Relaxed crystal structures

Cu2TeS (P-4m2), relaxed in r2SCAN:
{"group": "P-4m2", "cell": {"a": 3.81, "c": 5.689}, "sites": [["Cu", "2g", 0, 0.5, 0.2967], ["Te", "1a", 0, 0, 0], ["S", "1c", 0.5, 0.5, 0.5]]}

Al2TeS2 (I41md), relaxed in r2SCAN:
{"group": "I4_1md", "cell": {"a": 7.112, "c": 10.188}, "sites": [["Al", "8b", 0, 0.2173, 0], ["Te", "4a", 0, 0, 0.5937], ["S", "8b", 0, 0.2614, 0.2218]]}

Al2TeS2 (Cc), relaxed in r2SCAN:
{"group": "Cc", "cell": {"a": 11.793, "b": 7.051, "c": 7.071, "beta": 120.81}, "sites": [["Al", "4a", 0.121, 0.0769, 0.37], ["Al", "4a", 0.4596, 0.0724, 0.3947], ["S", "4a", 0.0079, 0.1066, -0.0086], ["S", "4a", 0.3299, 0.0558, 0.0176], ["Te", "4a", 0.6734, 0.1116, 0.0755]]}

Cu2TeS (Pca21), relaxed in r2SCAN:
{"group": "Pca2_1", "cell": {"a": 7.081, "b": 5.646, "c": 7.428}, "sites": [["Cu", "4a", 0.1277, 0.2508, 0.875], ["Cu", "4a", 0.9103, 0.3343, 0.1419], ["Te", "4a", 0.0969, 0.8953, 0.1191], ["S", "4a", 0.9308, 0.61, 0.9113]]}

CuAlTeS (I212121), relaxed in r2SCAN:
{"group": "I2_12_12_1", "cell": {"a": 5.688, "b": 5.677, "c": 11.202}, "sites": [["Cu", "4c", 0, 0.25, 0.1491], ["Al", "4c", 0, 0.25, 0.6395], ["S", "4a", 0.7362, 0, 0.25], ["Te", "4b", 0.25, 0.0125, 0]]}
